Relaxed crystal structures

Fe2WO6 (Pbcn), relaxed in r2SCAN+U+rVV10:
{"group": "Pbcn", "cell": {"a": 4.556, "b": 16.688, "c": 4.97}, "sites": [["Fe", "4c", 0, 0.0556, 0.25], ["Fe", "4c", 0, 0.7245, 0.25], ["W", "4c", 0, 0.3859, 0.25], ["O", "8d", 0.2723, 0.1265, 0.4309], ["O", "8d", 0.262, 0.4593, 0.4051], ["O", "8d", 0.2748, 0.7977, 0.4172]]}

Fe2O3 (R-3c), relaxed in HSE06+D3:
{"group": "R-3c", "cell": {"a": 5.009, "c": 13.67}, "sites": [["Fe", "12c", 0, 0, 0.3554], ["O", "18e", 0.306, 0, 0.25]]}

Fe2O3 (C2/m), relaxed in HSE06+D3:
{"group": "C2/m", "cell": {"a": 12.464, "b": 3.045, "c": 5.877, "beta": 104.14}, "sites": [["Fe", "4i", 0.0915, 0, 0.7937], ["Fe", "4i", 0.6581, 0, 0.3159], ["O", "4i", 0.1627, 0, 0.106], ["O", "4i", 0.1733, 0, 0.566], ["O", "4i", 0.4987, 0, 0.2572]]}

Fe2O3 (Pna21), relaxed in r2SCAN+U+rVV10:
{"group": "Pna2_1", "cell": {"a": 5.085, "b": 8.777, "c": 9.494}, "sites": [["Fe", "4a", 0.1985, 0.1525, 0.5807], ["Fe", "4a", 0.684, 0.0331, 0.7941], ["Fe", "4a", 0.1859, 0.149, -0.0016], ["Fe", "4a", 0.8064, 0.1596, 0.3052], ["O", "4a", 0.9778, 0.3269, 0.4248], ["O", "4a", 0.5141, 0.4866, 0.428], ["O", "4a", 0.6496, 0.9981, 0.1967], ["O", "4a", 0.1523, 0.1617, 0.194], ["O", "4a", 0.8514, 0.1681, 0.6687], ["O", "4a", 0.5323, 0.1685, 0.9331]]}

Fe2O3 (Cmc21), relaxed in r2SCAN+U+rVV10:
{"group": "Cmc2_1", "cell": {"a": 10.158, "b": 5.873, "c": 5.234}, "sites": [["Fe", "8b", 0.1684, 0.1597, 0.2815], ["O", "8b", 0.218, 0.1251, 0.6313], ["O", "4a", 0, 0.2191, 0.2163]]}

Fe2O3 (Pnma), relaxed in r2SCAN+U+rVV10:
{"group": "Pnma", "cell": {"a": 5.918, "b": 3.062, "c": 12.111}, "sites": [["Fe", "4c", 0.3768, 0.25, 0.1575], ["Fe", "4c", 0.137, 0.25, 0.9082], ["O", "4c", 0.6508, 0.25, 0.0845], ["O", "4c", 0.1036, 0.25, 0.0778], ["O", "4c", 0.6215, 0.25, 0.7517]]}

Fe2O3 (C2/c), relaxed in r2SCAN+U+rVV10:
{"group": "C2/c", "cell": {"a": 9.71, "b": 8.803, "c": 5.188, "beta": 98.51}, "sites": [["Fe", "8f", 0.3057, 0.0966, 0.2018], ["Fe", "4e", 0, 0.9082, 0.25], ["Fe", "4e", 0, 0.272, 0.25], ["O", "8f", 0.1102, 0.0865, 0.1171], ["O", "8f", 0.3896, 0.2541, 0.3967], ["O", "8f", 0.3692, 0.0865, 0.8727]]}

Fe2O3 (C2/c), relaxed in HSE06+D3:
{"group": "C2/c", "cell": {"a": 9.662, "b": 8.755, "c": 5.159, "beta": 98.66}, "sites": [["Fe", "8f", 0.3061, 0.0964, 0.2003], ["Fe", "4e", 0, 0.9077, 0.25], ["Fe", "4e", 0, 0.272, 0.25], ["O", "8f", 0.1105, 0.0865, 0.1175], ["O", "8f", 0.39, 0.2533, 0.3957], ["O", "8f", 0.3692, 0.0864, 0.8721]]}
